Relaxed structures from a DFT study of C on Ga's site at the As core of the 30° Shockley partial in GaAs (F-43m)

They can include metastable forms and reference structures, such as a clean host or a free molecule. Learned potentials proposed many of the starting structures, and made any amorphous part.

The defect in the dipole's cell (As288CGa287, charge -1), relaxed in r2SCAN:
576
Lattice="21.4436 -19.6645 0.9696 20.3312 19.6645 -0.8532 0 0 16.0337" pbc="T T T"
As 12.494 9.398 -0.366
Ga 28.726 10.243 -0.283
As 17.191 6.137 -0.188
As 24.148 6.124 -0.153
Ga 19.512 6.944 -0.152
Ga 26.455 6.944 -0.205
As 19.492 9.397 -0.166
As 26.43 9.398 -0.209
Ga 14.828 10.207 -0.236
Ga 21.81 10.212 -0.158
As 14.859 12.67 -0.208
As 21.904 2.85 -0.07
Ga 17.262 3.689 -0.119
Ga 24.21 3.67 -0.097
As 21.82 12.667 -0.123
Ga 17.191 13.484 -0.133
Ga 24.133 13.488 -0.149
As 24.174 15.942 -0.075
As 17.261 15.941 -0.047
Ga 19.594 16.775 -0.021
As 19.698 -0.416 0.087
Ga 22.003 0.397 0.055
As 17.548 -3.679 0.238
Ga 19.851 -2.867 0.196
Ga 26.859 -2.859 0.239
Ga 15.081 0.464 0.154
As 12.702 -0.209 0.261
As 15.304 -6.943 0.362
As 31.645 -3.587 0.394
Ga 12.91 -2.757 0.421
Ga 10.73 -6.258 0.486
Ga 31.626 -6.07 0.492
As 10.735 -3.841 0.46
As 8.4 -6.985 0.596
Ga 6.149 -2.894 0.723
As 6.234 -0.423 0.846
Ga 34.003 -2.809 0.86
Ga 3.973 0.435 0.97
As 41.235 -0.425 1.098
Ga 38.943 0.41 1.16
As 4.232 2.885 1.195
Ga 6.589 3.694 1.232
As 34.164 -0.366 1.278
As 6.642 6.149 1.351
C 11.472 0.653 1.531
As 11.379 2.587 1.548
Ga 34.489 3.748 1.506
As 34.526 6.19 1.538
Ga 8.996 6.911 1.536
As 9.841 -0.323 1.59
Ga 11.33 10.247 1.611
As 32.189 2.995 1.674
As 13.644 6.053 1.71
Ga 29.906 7.002 1.672
As 29.891 9.442 1.695
Ga 13.704 3.566 1.792
Ga 27.674 3.679 1.849
As 27.619 6.137 1.79
Ga 15.98 6.899 1.801
As 15.986 9.369 1.78
As 22.975 9.404 1.841
Ga 18.314 10.196 1.836
Ga 25.289 10.233 1.804
As 25.308 12.696 1.834
As 18.418 2.852 1.912
As 25.377 2.855 1.91
Ga 20.731 3.668 1.922
As 20.678 6.124 1.86
Ga 22.992 6.945 1.852
As 18.341 12.657 1.872
Ga 20.664 13.483 1.891
As 30.041 -0.409 1.954
Ga 25.51 0.401 2.01
As 20.725 15.941 1.973
Ga 23.047 16.775 1.954
As 23.208 -0.421 2.053
Ga 18.52 0.4 2.083
As 18.734 -16.79 2.209
Ga 21.046 -15.959 2.174
As 21.037 -3.685 2.204
Ga 16.372 -2.862 2.235
Ga 23.348 -2.872 2.199
As 16.212 -0.41 2.164
As 21.108 -13.503 2.252
Ga 16.497 -12.666 2.315
Ga 23.429 -12.685 2.257
As 16.5 -10.216 2.343
As 23.451 -10.228 2.291
Ga 18.809 -9.402 2.298
Ga 25.776 -9.415 2.33
As 18.785 -6.95 2.289
As 25.768 -6.958 2.309
Ga 21.097 -6.137 2.267
As 28.052 -3.681 2.286
Ga 30.373 -2.823 2.32
Ga 14.146 -6.12 2.371
Ga 28.094 -6.138 2.376
As 14.08 -3.671 2.383
Ga 9.718 -2.807 2.413
Ga 32.169 0.654 2.375
As 30.453 -10.271 2.476
Ga 11.874 -9.424 2.47
As 11.859 -6.982 2.502
As 32.795 -6.939 2.532
Ga 7.289 -6.12 2.616
As 7.375 -3.65 2.665
Ga 7.616 0.487 2.701
Ga 35.138 -6.154 2.754
As 35.195 -3.695 2.841
Ga 37.552 -2.892 2.935
As 2.864 -0.423 2.965
Ga 0.573 0.42 3.029
As 37.794 -0.437 3.145
Ga 35.51 0.365 3.243
As 7.797 2.876 3.246
As 35.618 2.855 3.46
As 10.187 5.981 3.543
Ga 10.217 3.45 3.569
Ga 33.377 6.994 3.561
As 12.493 9.386 3.638
Ga 31.081 3.848 3.689
As 31.048 6.263 3.679
Ga 12.485 6.904 3.686
Ga 28.736 10.236 3.717
As 14.896 2.776 3.845
As 28.837 2.861 3.84
As 17.172 6.099 3.82
Ga 26.46 6.952 3.798
As 19.488 9.385 3.84
As 26.433 9.405 3.797
Ga 14.823 10.206 3.77
Ga 21.807 10.21 3.847
As 14.849 12.673 3.801
As 21.908 2.851 3.934
Ga 17.209 3.637 3.892
Ga 24.21 3.669 3.908
As 24.155 6.125 3.852
Ga 19.495 6.926 3.853
As 21.829 12.669 3.88
Ga 17.181 13.483 3.877
Ga 24.147 13.5 3.851
As 24.217 15.959 3.921
Ga 22.039 0.399 4.045
Ga 28.908 0.379 3.978
As 17.242 15.94 3.97
Ga 19.573 16.773 3.989
As 12.616 -0.533 4.119
As 19.744 -0.419 4.071
As 26.622 -0.423 4.058
As 22.192 -16.782 4.17
Ga 17.58 -15.964 4.231
Ga 24.523 -15.954 4.176
As 17.563 -3.686 4.235
As 24.527 -3.692 4.225
Ga 19.863 -2.87 4.198
Ga 14.903 0.304 4.154
As 17.639 -13.505 4.301
As 24.587 -13.498 4.263
Ga 19.95 -12.683 4.265
Ga 26.921 -12.689 4.319
As 19.964 -10.226 4.298
As 26.952 -10.226 4.346
Ga 22.281 -9.41 4.292
As 22.263 -6.956 4.279
Ga 17.623 -6.135 4.295
Ga 24.584 -6.145 4.297
Ga 26.846 -2.868 4.254
As 13.047 -10.236 4.439
Ga 15.347 -9.404 4.358
As 15.321 -6.959 4.355
As 29.3 -6.94 4.406
As 31.66 -3.586 4.398
Ga 29.291 -9.416 4.451
Ga 10.674 -6.113 4.491
Ga 31.63 -6.071 4.497
As 10.689 -3.643 4.518
Ga 13.016 -2.853 4.473
As 8.393 -6.98 4.605
Ga 6.213 -2.87 4.702
As 6.484 -0.41 4.775
Ga 34.042 -2.848 4.852
Ga 4.137 0.416 4.92
Ga 32.253 0.648 4.859
As 41.165 -0.425 5.119
Ga 38.875 0.415 5.198
As 4.256 2.874 5.194
As 34.378 -0.433 5.273
Ga 6.6 3.682 5.26
As 6.651 6.14 5.354
Ga 34.509 3.752 5.483
As 34.533 6.192 5.543
Ga 9.011 6.88 5.513
As 32.226 2.974 5.637
Ga 11.329 10.243 5.613
As 11.399 2.694 5.701
As 13.672 6.093 5.722
Ga 29.899 7.008 5.709
As 29.887 9.444 5.713
Ga 13.703 3.622 5.794
Ga 27.664 3.683 5.827
As 27.613 6.139 5.797
Ga 15.999 6.922 5.807
As 15.997 9.384 5.784
As 22.959 9.385 5.847
Ga 18.323 10.202 5.84
Ga 25.268 10.2 5.812
As 25.263 12.65 5.847
As 30.239 -0.352 5.947
As 18.423 2.844 5.912
As 25.369 2.854 5.918
Ga 20.732 3.663 5.925
As 20.673 6.117 5.864
Ga 22.985 6.932 5.855
As 18.348 12.661 5.874
Ga 20.67 13.486 5.891
Ga 23.053 16.784 5.94
Ga 25.473 0.4 6.047
As 20.732 15.944 5.967
As 16.293 -0.438 6.084
As 23.182 -0.423 6.078
Ga 18.574 0.393 6.059
As 18.718 -16.785 6.221
Ga 21.036 -15.955 6.185
As 21.034 -3.686 6.217
Ga 23.344 -2.873 6.21
Ga 11.727 0.255 6.235
As 21.102 -13.499 6.262
Ga 16.503 -12.665 6.321
Ga 23.423 -12.677 6.267
As 23.449 -10.22 6.3
Ga 18.809 -9.403 6.31
Ga 25.777 -9.407 6.338
As 18.784 -6.952 6.301
As 25.774 -6.948 6.316
Ga 21.094 -6.138 6.279
As 28.073 -3.661 6.289
Ga 16.423 -2.882 6.255
Ga 30.4 -2.786 6.317
As 16.501 -10.217 6.356
Ga 11.875 -9.44 6.444
As 11.867 -7.003 6.439
Ga 14.179 -6.204 6.394
Ga 28.104 -6.124 6.381
As 14.167 -3.779 6.389
As 30.46 -10.292 6.467
As 32.791 -6.942 6.54
Ga 7.233 -6.201 6.631
Ga 9.54 -2.999 6.619
As 7.238 -3.764 6.707
Ga 35.132 -6.154 6.771
As 35.178 -3.693 6.875
As 2.893 -0.413 6.894
Ga 7.391 0.422 6.93
Ga 37.53 -2.881 6.953
Ga 0.598 0.419 6.98
As 37.709 -0.42 7.196
As 9.559 -0.614 7.266
Ga 35.413 0.444 7.332
As 7.766 2.848 7.274
As 35.599 2.903 7.48
Ga 10.165 3.576 7.586
As 10.161 6.062 7.578
Ga 33.37 6.99 7.568
As 12.495 9.4 7.646
Ga 31.082 3.727 7.675
As 31.066 6.179 7.677
Ga 12.489 6.923 7.692
Ga 28.722 10.227 7.729
As 14.942 2.835 7.841
As 28.809 2.883 7.838
As 17.19 6.124 7.828
Ga 26.452 6.936 7.81
As 19.488 9.39 7.85
As 26.425 9.387 7.806
Ga 14.83 10.209 7.776
As 14.859 12.672 7.806
Ga 28.992 0.438 7.913
As 21.904 2.848 7.944
Ga 17.248 3.669 7.895
Ga 24.208 3.667 7.918
As 24.146 6.12 7.862
Ga 19.509 6.936 7.862
Ga 21.804 10.205 7.856
As 21.809 12.661 7.891
Ga 17.191 13.485 7.879
Ga 24.119 13.479 7.863
As 24.146 15.933 7.936
As 26.689 -0.411 8.036
As 17.258 15.941 7.965
Ga 19.59 16.777 7.989
As 19.722 -0.421 8.098
Ga 15.22 0.394 8.097
Ga 22.019 0.395 8.071
As 22.196 -16.784 8.168
Ga 17.577 -15.955 8.247
Ga 24.526 -15.956 8.174
As 24.535 -3.683 8.233
Ga 19.872 -2.87 8.219
As 12.985 -0.478 8.208
As 17.635 -13.496 8.317
As 24.591 -13.5 8.261
Ga 19.947 -12.679 8.277
Ga 26.927 -12.693 8.322
As 19.964 -10.222 8.311
Ga 22.281 -9.406 8.303
As 22.267 -6.951 8.289
Ga 17.624 -6.145 8.313
Ga 24.588 -6.138 8.305
As 17.577 -3.695 8.265
Ga 26.856 -2.859 8.254
As 13.03 -10.229 8.447
As 26.952 -10.229 8.351
Ga 15.345 -9.431 8.384
Ga 29.292 -9.426 8.445
As 15.327 -6.99 8.395
As 29.298 -6.946 8.408
As 31.645 -3.587 8.409
Ga 13.006 -2.931 8.36
Ga 10.737 -6.306 8.49
Ga 31.625 -6.071 8.505
As 10.766 -3.901 8.492
As 8.395 -7.006 8.61
Ga 6.112 -2.898 8.726
Ga 34.003 -2.809 8.875
As 6.152 -0.425 8.852
Ga 3.915 0.441 8.969
As 41.228 -0.424 9.102
Ga 38.938 0.411 9.169
As 4.223 2.885 9.211
As 34.166 -0.366 9.296
Ga 6.588 3.683 9.267
As 6.638 6.143 9.371
Ga 34.488 3.749 9.524
Ga 8.986 6.927 9.541
As 34.524 6.191 9.558
Ga 11.33 10.253 9.622
As 11.423 2.804 9.67
As 32.188 2.996 9.692
As 13.686 6.124 9.726
Ga 29.905 6.994 9.688
As 29.89 9.432 9.71
As 9.588 -0.632 9.792
Ga 13.739 3.664 9.797
As 27.617 6.132 9.806
Ga 16.013 6.94 9.814
As 16 9.398 9.796
Ga 25.27 10.201 9.819
As 25.266 12.652 9.849
As 18.427 2.851 9.927
As 25.375 2.853 9.927
Ga 20.736 3.667 9.936
Ga 27.673 3.676 9.866
As 20.675 6.12 9.876
Ga 22.987 6.934 9.868
As 22.96 9.387 9.857
Ga 18.325 10.21 9.851
As 18.342 12.667 9.888
Ga 20.662 13.485 9.906
As 30.041 -0.408 9.971
Ga 25.507 0.4 10.033
As 20.712 15.941 9.988
Ga 23.027 16.774 9.966
As 23.204 -0.42 10.082
Ga 11.766 0.394 10.099
Ga 18.576 0.402 10.105
As 18.729 -16.789 10.223
Ga 21.04 -15.957 10.187
As 21.042 -3.684 10.234
Ga 23.352 -2.871 10.222
As 16.286 -0.419 10.164
As 21.106 -13.502 10.267
Ga 16.497 -12.667 10.344
Ga 23.427 -12.683 10.271
As 23.449 -10.226 10.306
Ga 18.809 -9.403 10.323
Ga 25.775 -9.412 10.344
As 18.786 -6.951 10.319
As 25.767 -6.955 10.323
Ga 21.098 -6.137 10.291
As 28.052 -3.681 10.299
Ga 16.413 -2.871 10.263
Ga 30.373 -2.822 10.335
As 16.5 -10.218 10.384
Ga 14.163 -6.166 10.399
Ga 28.095 -6.138 10.386
As 14.127 -3.718 10.378
Ga 9.567 -3.021 10.419
Ga 32.171 0.654 10.393
As 30.451 -10.26 10.484
Ga 11.879 -9.452 10.483
As 11.87 -7.016 10.51
As 32.796 -6.934 10.546
Ga 7.238 -6.2 10.629
As 7.256 -3.757 10.68
Ga 7.499 0.409 10.746
Ga 35.14 -6.151 10.769
As 35.197 -3.693 10.857
Ga 37.555 -2.89 10.951
As 2.825 -0.425 10.971
Ga 0.546 0.42 11.04
As 37.799 -0.436 11.162
Ga 35.514 0.365 11.261
As 7.796 2.826 11.258
As 35.617 2.855 11.478
Ga 10.17 3.6 11.587
As 10.159 6.083 11.581
Ga 33.378 6.995 11.584
Ga 31.081 3.849 11.708
As 31.048 6.265 11.698
Ga 12.49 6.934 11.7
As 12.495 9.408 11.656
Ga 28.736 10.223 11.735
As 17.186 6.123 11.837
Ga 26.46 6.946 11.816
As 26.43 9.397 11.813
Ga 14.828 10.22 11.788
As 14.851 12.683 11.819
As 14.919 2.851 11.854
As 28.838 2.862 11.859
Ga 17.242 3.668 11.908
Ga 24.212 3.667 11.926
As 24.154 6.122 11.87
Ga 19.507 6.935 11.872
As 19.489 9.391 11.858
Ga 21.807 10.208 11.865
As 21.819 12.665 11.898
Ga 17.185 13.488 11.896
Ga 24.133 13.486 11.87
As 24.181 15.945 11.938
Ga 28.91 0.38 11.997
As 21.91 2.851 11.952
As 17.244 15.945 11.99
Ga 19.575 16.775 12.011
As 19.733 -0.414 12.123
As 26.624 -0.424 12.078
Ga 15.053 0.408 12.127
Ga 22.035 0.399 12.08
As 22.18 -16.783 12.183
Ga 24.508 -15.951 12.187
As 24.531 -3.691 12.247
Ga 19.867 -2.865 12.228
As 12.744 -0.445 12.199
Ga 17.58 -15.967 12.25
As 17.641 -13.508 12.324
As 24.583 -13.496 12.277
Ga 19.951 -12.684 12.284
Ga 26.917 -12.684 12.334
As 19.967 -10.228 12.32
Ga 22.283 -9.411 12.311
As 22.267 -6.957 12.3
Ga 17.621 -6.13 12.325
Ga 24.587 -6.144 12.316
As 17.563 -3.678 12.277
Ga 26.849 -2.869 12.272
As 26.95 -10.221 12.36
Ga 15.341 -9.387 12.398
As 15.311 -6.931 12.414
As 29.3 -6.931 12.418
As 31.663 -3.584 12.415
Ga 12.945 -2.889 12.359
As 13.047 -10.233 12.467
Ga 29.285 -9.404 12.46
Ga 10.683 -6.165 12.497
Ga 31.633 -6.068 12.513
As 10.654 -3.704 12.491
As 8.387 -6.997 12.617
Ga 6.167 -2.901 12.726
As 6.379 -0.434 12.795
Ga 34.045 -2.847 12.869
Ga 4.072 0.418 12.932
Ga 32.257 0.649 12.877
As 41.17 -0.425 13.147
Ga 38.878 0.411 13.222
As 4.237 2.874 13.202
As 34.382 -0.432 13.291
Ga 6.585 3.675 13.251
As 6.643 6.139 13.364
Ga 34.511 3.753 13.503
Ga 8.982 6.94 13.545
As 34.534 6.194 13.565
Ga 11.329 10.252 13.635
As 11.363 2.812 13.674
As 32.227 2.975 13.655
As 13.673 6.121 13.736
Ga 29.901 7.014 13.729
As 29.891 9.452 13.735
Ga 13.699 3.658 13.808
Ga 27.666 3.685 13.846
As 27.615 6.143 13.816
Ga 16.005 6.936 13.823
As 15.999 9.396 13.803
Ga 25.268 10.198 13.829
As 18.427 2.856 13.933
As 25.37 2.855 13.937
Ga 20.739 3.665 13.944
As 20.674 6.119 13.885
Ga 22.987 6.932 13.874
As 22.959 9.385 13.866
Ga 18.327 10.208 13.859
As 25.26 12.646 13.863
As 18.35 12.665 13.894
Ga 20.673 13.488 13.913
As 30.243 -0.352 13.965
As 20.735 15.945 13.992
Ga 23.057 16.783 13.969
As 23.183 -0.423 14.105
Ga 18.527 0.406 14.103
Ga 25.474 0.401 14.068
As 18.719 -16.79 14.24
Ga 21.035 -15.958 14.203
As 21.035 -3.686 14.241
Ga 23.346 -2.873 14.231
As 16.208 -0.401 14.165
Ga 11.563 0.403 14.173
As 21.104 -13.502 14.28
Ga 16.503 -12.663 14.342
Ga 23.424 -12.679 14.285
As 23.453 -10.222 14.317
Ga 18.811 -9.401 14.33
As 18.785 -6.95 14.324
As 25.777 -6.947 14.333
Ga 21.097 -6.138 14.298
As 28.077 -3.661 14.308
Ga 16.383 -2.85 14.268
Ga 30.403 -2.785 14.335
As 16.502 -10.213 14.381
Ga 25.779 -9.406 14.355
Ga 14.137 -6.088 14.422
Ga 28.107 -6.124 14.399
As 14.071 -3.61 14.415
As 30.448 -10.251 14.49
Ga 11.878 -9.426 14.471
As 11.861 -6.983 14.473
As 32.793 -6.935 14.56
Ga 7.23 -6.212 14.644
Ga 9.521 -3.013 14.569
As 7.226 -3.778 14.715
Ga 35.134 -6.15 14.792
As 35.18 -3.691 14.895
As 2.902 -0.415 14.938
Ga 7.356 0.437 14.893
Ga 37.533 -2.881 14.974
As 9.501 -0.631 15.027
Ga 0.606 0.417 15.015
As 37.713 -0.42 15.219
As 7.748 2.852 15.264
Ga 35.416 0.442 15.351
As 35.601 2.901 15.498
Ga 10.128 3.609 15.606
As 10.145 6.09 15.582
Ga 33.371 6.999 15.588
Ga 31.083 3.73 15.692
As 31.068 6.184 15.695
Ga 12.479 6.921 15.714
As 14.947 2.885 15.848
Ga 28.996 0.44 15.929
As 28.811 2.885 15.856
As 26.695 -0.411 16.053
As 22.198 -16.785 16.187
Ga 24.526 -15.958 16.192
Ga 17.581 -15.959 16.265
As 17.639 -13.501 16.331
As 24.591 -13.502 16.281
Ga 19.951 -12.682 16.294
Ga 26.925 -12.693 16.336
As 19.969 -10.226 16.326
Ga 22.286 -9.409 16.319
As 22.271 -6.954 16.305
Ga 17.612 -6.13 16.325
Ga 24.592 -6.14 16.322
As 24.539 -3.685 16.25
As 26.953 -10.229 16.368
Ga 15.333 -9.396 16.389
As 29.297 -6.94 16.433
As 13.027 -10.216 16.471
Ga 29.288 -9.416 16.477
